Relaxed structures from a DFT study of the coincidence interface of Ru(0001) with two sheets of graphene

They can include metastable forms and reference structures, such as a clean host or a free molecule. Learned potentials proposed many of the starting structures, and made any amorphous part.

A slab (C64Ru91, net moment 4.6 μB), relaxed in r2SCAN+rVV10 with the first 45 atoms held:
155
Lattice="9.4387 2.3355 0 -6.7419 7.0064 0 0 0 32.6763" pbc="T T F"
C 2.339 0.591 12.247
C 0.99 0.978 12.202
C 0.652 2.34 12.247
C 9.419 2.34 12.247
C 3.349 1.563 12.299
C -0.696 2.728 12.299
C 8.071 2.728 12.3
C 3.01 2.925 12.284
C 1.661 3.314 12.3
C 5.372 3.507 12.323
C 4.023 3.898 12.313
C 7.733 4.09 12.284
C 6.384 4.48 12.313
C 3.686 5.261 12.323
C 6.048 5.844 12.323
C -4.065 6.236 12.3
C 4.699 6.234 12.313
C 4.363 7.598 12.284
C 3.014 7.985 12.299
C 4.696 1.175 12.414
C 7.061 1.757 12.415
C 5.709 2.147 12.4
C -1.033 4.089 12.414
C -2.381 4.481 12.4
C 1.326 4.673 12.415
C 2.339 5.649 12.4
C -2.72 5.847 12.415
C 2.005 7.013 12.414
C -0.021 5.062 12.487
C -1.71 6.819 12.487
C 0.657 7.403 12.487
C -0.358 6.428 12.55
Ru -0.355 1.76 15.601
Ru 2.339 1.753 15.601
Ru 5.035 1.762 15.594
Ru -1.71 4.089 15.594
Ru 1.001 4.087 15.595
Ru 3.694 4.088 15.598
Ru 6.384 4.1 15.598
Ru -5.756 6.429 15.601
Ru -3.065 6.421 15.595
Ru -0.358 6.428 15.58
Ru 2.343 6.426 15.594
Ru 5.028 6.424 15.598
Ru 0.99 8.775 15.595
Ru 4.612 4.895 6.245
Ru -0.578 5.069 6.173
Ru 0.613 7.295 6.183
Ru 8.924 2.373 6.551
Ru 3.548 2.543 6.587
Ru 1.973 4.781 6.613
Ru -4.634 7.241 6.554
Ru -1.853 2.58 6.735
Ru 6.224 2.743 6.654
Ru -3.317 4.765 6.651
Ru 0.732 2.459 6.751
Ru 3.374 7.121 6.759
Ru -2.043 7.123 6.98
C 4.885 4.933 8.33
C 5.256 3.533 8.499
C 5.94 5.932 8.516
C 2.213 0.646 8.587
C 1.831 2.036 8.613
C 4.221 2.564 8.603
C 2.865 2.999 8.56
C 3.517 5.341 8.608
C -5.562 6.687 8.588
C 4.21 7.653 8.647
C -0.501 1.438 8.735
C 9.229 2.375 8.654
C 6.588 3.126 8.727
C 7.59 4.159 8.716
C 2.469 4.385 8.667
C -3.836 4.954 8.671
C 0.495 2.441 8.84
C -2.148 3.21 8.782
C 3.174 6.697 8.834
C -3.173 7.262 8.908
C 4.592 1.215 8.955
C -2.821 5.906 8.999
C 6.92 1.813 9.215
C 0.172 3.782 9.243
C 1.176 4.749 9.21
C 1.518 8.429 9.17
C -1.175 4.161 9.265
C 1.854 7.085 9.26
C -0.825 7.859 9.348
C -1.504 5.508 9.367
C 0.86 6.106 9.443
C -0.495 6.492 9.516
Ru -1.707 2.538 17.638
Ru 0.992 2.537 17.635
Ru 3.69 2.535 17.638
Ru 6.383 2.537 17.636
Ru 9.078 2.536 17.635
Ru -3.056 4.87 17.636
Ru -0.358 4.873 17.63
Ru 2.34 4.871 17.636
Ru 5.035 4.871 17.642
Ru -4.403 7.204 17.635
Ru -1.705 7.205 17.63
Ru 0.989 7.206 17.631
Ru 3.685 7.204 17.637
Ru -0.358 1.757 19.769
Ru 2.339 1.756 19.769
Ru 5.036 1.755 19.767
Ru -1.706 4.094 19.767
Ru 0.989 4.093 19.767
Ru 3.687 4.092 19.77
Ru 6.384 4.092 19.77
Ru -5.752 6.428 19.769
Ru -3.054 6.428 19.767
Ru -0.358 6.428 19.764
Ru 2.337 6.428 19.767
Ru 5.035 6.428 19.77
Ru 0.99 8.762 19.767
Ru -1.706 2.536 21.914
Ru 0.99 2.536 21.913
Ru 3.687 2.535 21.914
Ru 6.384 2.535 21.914
Ru 9.08 2.535 21.913
Ru -3.055 4.871 21.913
Ru -0.358 4.871 21.913
Ru 2.338 4.871 21.913
Ru 5.035 4.871 21.914
Ru -4.403 7.206 21.913
Ru -1.706 7.206 21.913
Ru 0.99 7.206 21.913
Ru 3.686 7.206 21.914
Ru -0.358 1.757 24.044
Ru 2.339 1.757 24.044
Ru 5.035 1.757 24.045
Ru -1.706 4.092 24.045
Ru 0.99 4.092 24.045
Ru 3.687 4.092 24.045
Ru 6.384 4.092 24.045
Ru -5.752 6.428 24.044
Ru -3.055 6.428 24.045
Ru -0.358 6.428 24.045
Ru 2.338 6.428 24.045
Ru 5.035 6.428 24.045
Ru 0.99 8.763 24.045
Ru -1.706 2.535 26.086
Ru 0.99 2.535 26.086
Ru 3.687 2.535 26.086
Ru 6.384 2.535 26.086
Ru 9.081 2.535 26.086
Ru -3.055 4.871 26.086
Ru -0.358 4.871 26.086
Ru 2.338 4.871 26.086
Ru 5.035 4.871 26.086
Ru -4.403 7.207 26.086
Ru -1.707 7.206 26.086
Ru 0.99 7.206 26.086
Ru 3.687 7.207 26.086
